Relaxed surfaces of PbSn4Te5 (R-3m)

Miller indices refer to the conventional cell with roughly a = 4.5 Å, c = 55.1 Å. A slab's termination, or an adsorbate's site, needn't be the most stable one. Unless it was free, the lattice is the bulk crystal's, which may come from another functional.

A (1 0 -1 10) slab (4 Pb, 16 Sn and 20 Te atoms), relaxed in r2SCAN+rVV10:
40
Lattice="4.4973 0 0 0 22.5106 0 0 0 24.0724" pbc="T T F"
Te 0 9.111 7.185
Te 0 -0.001 7.287
Te 0 4.459 7.258
Te 0 13.578 7.282
Te 0 18.048 7.3
Sn 2.249 2.226 7.447
Pb 2.249 6.783 7.414
Sn 2.249 11.321 7.439
Sn 2.249 15.798 7.472
Sn 2.249 20.27 7.471
Sn 0 4.486 10.231
Sn 0 0.013 10.252
Pb 0 9.026 10.262
Sn 0 13.591 10.254
Sn 0 18.05 10.265
Te 2.249 2.25 10.397
Te 2.249 11.358 10.395
Te 2.249 15.818 10.423
Te 2.249 20.287 10.42
Te 2.249 6.712 10.452
Te 0 4.495 13.65
Te 0 13.601 13.62
Te 0 0.027 13.652
Te 0 8.955 13.677
Te 0 18.063 13.675
Sn 2.249 2.263 13.807
Sn 2.249 6.722 13.819
Pb 2.249 11.287 13.811
Sn 2.249 15.827 13.841
Sn 2.249 20.3 13.821
Sn 0 0.043 16.601
Sn 0 4.515 16.6
Sn 0 8.992 16.633
Sn 0 18.088 16.626
Pb 0 13.53 16.658
Te 2.249 2.265 16.772
Te 2.249 6.735 16.79
Te 2.249 15.854 16.815
Te 2.249 20.314 16.785
Te 2.249 11.202 16.887

A (2 1 -3 10) slab (8 Pb, 32 Sn and 40 Te atoms), relaxed in r2SCAN+rVV10:
80
Lattice="11.8986 0 0 1.6998 19.0332 0 0 0 24.424" pbc="T T F"
Te 5.148 14.333 7.235
Te 10.246 18.309 7.22
Te 1.74 3.049 7.289
Te 6.838 6.807 7.303
Te 11.936 10.573 7.297
Pb 7.653 16.376 7.445
Sn 11.035 1.205 7.495
Sn 4.238 4.964 7.525
Sn 9.343 8.74 7.519
Sn 2.542 12.52 7.498
Te 5.991 18.669 8.532
Te 9.409 3.389 8.616
Te 2.611 7.169 8.615
Te 7.706 10.94 8.6
Te 12.786 14.708 8.573
Pb 3.539 16.563 8.638
Sn 6.968 1.346 8.652
Sn 12.055 5.145 8.691
Sn 5.25 8.922 8.672
Sn 10.333 12.687 8.67
Sn 2.517 2.023 9.934
Sn 5.881 13.378 9.911
Sn 7.586 5.81 9.964
Sn 12.679 9.584 9.956
Pb 11.003 17.188 9.951
Te 0.018 0.069 10.069
Te 5.099 3.845 10.114
Te 10.183 7.63 10.118
Te 3.382 11.409 10.096
Te 8.489 15.169 10.101
Sn 3.398 6.11 11.35
Sn 8.479 9.901 11.347
Sn 1.689 13.673 11.329
Pb 6.777 17.545 11.343
Te 7.648 0.472 11.412
Sn 10.209 2.348 11.36
Te 0.851 4.226 11.422
Te 5.933 8.019 11.414
Te 11.025 11.802 11.419
Te 4.232 15.553 11.428
Te 3.417 0.824 12.996
Te 8.523 4.575 13.005
Te 1.716 8.357 13.01
Te 6.798 12.151 13.002
Te 11.899 15.904 13.012
Sn 5.96 2.703 13.095
Sn 11.069 6.475 13.077
Sn 4.251 10.266 13.074
Sn 9.339 14.029 13.064
Pb 2.572 17.865 13.081
Te 11.059 1.208 14.323
Te 4.267 4.967 14.328
Te 9.365 8.746 14.307
Te 2.55 12.532 14.31
Te 7.632 16.308 14.355
Sn 1.768 2.998 14.513
Sn 6.869 6.793 14.468
Sn 11.962 10.566 14.46
Sn 5.132 14.353 14.49
Pb 10.245 18.222 14.473
Sn 7.493 11.231 15.733
Sn 9.214 3.69 15.754
Te 11.842 5.437 15.824
Sn 2.399 7.454 15.753
Te 5.038 9.208 15.809
Te 10.138 12.988 15.808
Sn 12.58 15.03 15.772
Pb 5.81 18.846 15.786
Te 6.761 1.669 15.851
Te 3.358 16.741 15.892
Sn 5.108 3.856 16.926
Sn 10.205 7.636 16.905
Sn 3.411 11.412 16.899
Sn 8.512 15.171 16.929
Pb 11.894 0.001 16.979
Te 7.611 5.803 17.127
Te 12.71 9.569 17.121
Te 5.909 13.328 17.135
Te 2.501 2.043 17.189
Te 11.002 17.101 17.204

A (10-17) slab (6 Pb, 24 Sn and 30 Te atoms), relaxed in r2SCAN+rVV10:
60
Lattice="8.9945 0 0 -2.2486 20.5127 0 0 0 24.895" pbc="T T F"
Te 2.239 4.096 7.333
Sn 0.233 6.203 7.758
Sn 4.271 6.221 7.756
Te 2.24 8.398 7.878
Te 6.715 8.666 7.957
Sn -0.16 10.793 8.428
Sn 4.712 10.816 8.489
Te 2.246 13.048 8.633
Te 6.726 13.018 8.655
Pb 0.138 15.248 9.108
Pb 4.373 15.217 9.091
Te 2.234 17.618 9.289
Te 6.742 17.605 9.278
Sn -0.104 19.649 9.758
Sn 4.608 19.694 9.781
Te -0.025 1.468 10.049
Te 4.502 1.473 10.017
Sn 2.276 3.539 10.2
Sn 6.672 3.462 10.395
Te 0.012 5.893 10.713
Te 4.474 5.89 10.693
Sn 6.765 7.988 10.838
Sn 2.203 8.016 10.916
Te 0 10.327 11.316
Te 4.496 10.321 11.467
Sn 2.225 12.454 11.697
Sn 6.768 12.481 11.807
Te 4.503 14.742 12.131
Te -0.003 14.747 12.152
Pb 6.733 17.039 12.446
Pb 2.262 17.084 12.449
Te 0.003 19.377 12.743
Te 4.492 19.382 12.764
Sn 4.475 1.13 13.088
Sn 0.024 1.157 13.198
Te 6.747 3.29 13.428
Te 2.249 3.284 13.579
Sn 0.045 5.595 13.979
Sn 4.479 5.623 14.057
Te 2.237 7.718 14.182
Te 6.769 7.72 14.202
Sn 4.571 10.149 14.5
Sn -0.027 10.072 14.695
Te 2.274 12.143 14.846
Te 6.741 12.138 14.878
Sn 4.387 14.429 15.114
Sn 0.104 14.475 15.137
Te 2.252 16.519 15.617
Te 6.76 16.505 15.606
Pb -0.138 18.876 15.787
Pb 4.622 18.906 15.804
Te 4.517 0.592 16.24
Te 0.003 0.563 16.262
Sn 6.531 2.794 16.406
Sn 2.409 2.818 16.467
Te 4.529 4.944 16.938
Te 0.008 5.213 17.017
Sn 2.015 7.408 17.137
Sn 6.972 7.39 17.139
Te 0.01 9.515 17.562

A (10-14) slab (3 Pb, 12 Sn and 15 Te atoms), relaxed in r2SCAN+rVV10:
30
Lattice="4.4973 0 0 0 19.109 0 0 0 27.9018" pbc="T T F"
Sn 0 10.69 7.561
Te 2.249 12.585 7.964
Sn 0 14.967 8.953
Te 2.249 16.926 9.431
Te 0 9.43 10.214
Pb 0 0.084 10.383
Te 2.249 2.213 10.947
Sn 2.249 11.391 10.869
Te 0 13.744 11.642
Sn 0 4.316 11.902
Sn 2.249 15.73 12.418
Te 2.249 6.396 12.52
Sn 0 8.507 13.229
Te 0 17.951 13.202
Pb 2.249 1.058 13.951
Te 2.249 10.613 13.951
Te 0 3.275 14.7
Sn 0 12.719 14.673
Te 2.249 14.829 15.382
Sn 2.249 5.496 15.484
Sn 0 16.91 16
Te 0 7.482 16.26
Sn 2.249 9.835 17.033
Te 2.249 19.013 16.955
Pb 0 2.032 17.519
Te 0 11.796 17.688
Te 2.249 4.3 18.47
Sn 0 6.259 18.949
Te 2.249 8.641 19.938
Sn 0 10.536 20.341

A (10-17) slab (6 Pb, 24 Sn and 30 Te atoms), relaxed in r2SCAN+rVV10:
60
Lattice="8.9945 0 0 -2.2486 20.5127 0 0 0 24.895" pbc="T T F"
Pb 8.966 0.2 7.405
Te 2.205 2.198 7.497
Te 6.751 2.241 7.525
Sn 0.012 4.217 8.001
Sn 4.536 4.594 8.133
Te 2.269 6.72 8.345
Te 6.705 6.699 8.326
Sn 4.459 8.707 8.798
Sn 0.166 8.949 8.827
Te 2.235 11.105 9.043
Te 6.762 11.106 9.052
Sn -0.029 13.113 9.458
Sn 4.684 13.308 9.468
Te 2.258 15.505 9.702
Te 6.747 15.51 9.698
Sn 4.46 17.513 10.091
Sn 0.17 17.658 10.101
Te 2.259 19.874 10.352
Te 6.741 19.919 10.353
Pb 2.301 1.571 10.499
Pb 6.734 1.615 10.546
Te 0.005 3.966 10.979
Te 4.488 3.985 11.003
Sn 6.787 6.087 11.246
Sn 2.231 6.103 11.425
Te -0.006 8.393 11.78
Te 4.497 8.397 11.802
Sn 2.27 10.612 12.104
Sn 6.726 10.585 12.115
Te 4.497 12.844 12.436
Te 0 12.845 12.459
Sn 2.228 15.077 12.791
Sn 6.766 15.104 12.78
Te 0 17.292 13.093
Te 4.503 17.296 13.115
Sn 2.266 19.587 13.47
Sn 6.705 19.602 13.649
Te 2.258 1.192 13.892
Te 6.741 1.211 13.916
Pb 0.011 3.562 14.349
Pb 4.445 3.605 14.396
Te 2.238 5.815 14.543
Te 6.751 5.77 14.542
Sn 4.327 8.031 14.794
Sn 0.038 8.176 14.804
Te 2.239 10.184 15.193
Te 6.744 10.18 15.197
Sn -0.186 12.381 15.427
Sn 4.527 12.576 15.437
Te 6.73 14.583 15.843
Te 2.262 14.584 15.852
Sn 4.331 16.74 16.068
Sn 0.039 16.982 16.097
Te 2.229 18.969 16.55
Te 6.786 18.99 16.569
Sn 2.21 0.582 16.762
Sn 6.733 0.96 16.894
Te -0.005 2.935 17.37
Te 4.541 2.979 17.398
Pb 6.775 4.976 17.49

A (0001) slab (2 Pb, 8 Sn and 10 Te atoms), relaxed in r2SCAN+rVV10 with the first 10 atoms held:
20
Lattice="4.4973 0 0 0 7.7895 0 0 0 32.8098" pbc="T T F"
Te 0 0 12.664
Te 2.249 3.895 12.664
Sn 0 2.596 14.481
Sn 2.249 6.491 14.481
Te 2.249 1.298 16.291
Te 0 5.193 16.291
Pb 0 0 18.223
Pb 2.249 3.895 18.223
Te 0 2.596 20.154
Te 2.249 6.491 20.154
Sn 0 0.082 7.565
Te 0 2.588 8.998
Te 2.249 6.491 8.984
Sn 2.249 1.369 10.669
Sn 0 5.25 11.028
Sn 0 5.134 21.781
Sn 2.249 1.226 22.141
Te 0 0.003 23.811
Te 2.249 3.899 23.824
Sn 0 2.513 25.235

A (0001) slab (2 Pb, 8 Sn and 10 Te atoms), relaxed in r2SCAN+rVV10:
20
Lattice="4.4973 0 0 0 7.7895 0 0 0 32.8098" pbc="T T F"
Pb 0 0.084 7.609
Te 0 2.648 9.112
Te 2.249 6.477 9.101
Sn 2.249 1.402 10.754
Sn 0 5.262 11.136
Te 0 0.014 12.788
Te 2.249 3.911 12.764
Sn 2.249 6.537 14.539
Sn 0 2.622 14.639
Te 2.249 1.298 16.405
Te 0 5.193 16.405
Sn 0 7.764 18.17
Sn 2.249 3.849 18.27
Te 0 2.583 20.022
Te 2.249 6.475 20.046
Sn 0 5.124 21.674
Sn 2.249 1.195 22.056
Te 2.249 3.909 23.709
Te 0 7.738 23.698
Pb 0 2.512 25.201

A (1 0 -1 10) slab (6 Pb, 24 Sn and 30 Te atoms), relaxed in r2SCAN+rVV10 with the first 20 atoms held:
60
Lattice="4.4973 0 0 0 22.5106 0 0 0 30.4359" pbc="T T F"
Te 0 0.024 13.627
Sn 2.249 2.258 13.639
Pb 2.249 11.28 13.627
Te 0 13.607 13.574
Sn 2.249 15.833 13.591
Te 0 18.067 13.603
Sn 2.249 20.301 13.615
Te 0 4.493 13.651
Sn 2.249 6.726 13.664
Te 0 8.953 13.681
Sn 0 0.037 16.797
Te 2.249 2.271 16.809
Sn 0 4.504 16.821
Te 2.249 6.739 16.833
Sn 0 8.972 16.845
Pb 0 13.526 16.809
Te 2.249 15.853 16.755
Sn 0 18.08 16.772
Te 2.249 20.313 16.785
Te 2.249 11.199 16.862
Te 0 9.098 7.207
Te 0 0.002 7.306
Te 0 4.453 7.303
Te 0 13.575 7.26
Te 0 18.049 7.286
Sn 2.249 2.219 7.431
Pb 2.249 6.769 7.397
Sn 2.249 11.304 7.38
Sn 2.249 15.786 7.4
Sn 2.249 20.265 7.42
Sn 0 0.011 10.309
Sn 0 4.48 10.318
Pb 0 9.022 10.327
Te 2.249 11.355 10.341
Sn 0 13.582 10.269
Sn 0 18.049 10.291
Te 2.249 2.248 10.399
Te 2.249 6.71 10.448
Te 2.249 15.814 10.364
Te 2.249 20.285 10.384
Te 0 0.047 20.037
Te 0 18.096 19.988
Sn 2.249 2.284 20.127
Te 0 4.521 20.051
Sn 2.249 6.756 20.145
Te 0 8.991 20.072
Te 0 13.45 20.095
Pb 2.249 15.783 20.109
Sn 2.249 20.325 20.118
Sn 2.249 11.224 20.167
Sn 0 0.076 23.005
Sn 0 4.541 23.016
Sn 0 9.019 23.036
Pb 0 18.036 23.038
Te 2.249 2.293 23.13
Te 2.249 6.757 23.15
Sn 0 13.501 23.056
Te 2.249 20.352 23.133
Te 2.249 11.231 23.176
Te 2.249 15.708 23.229
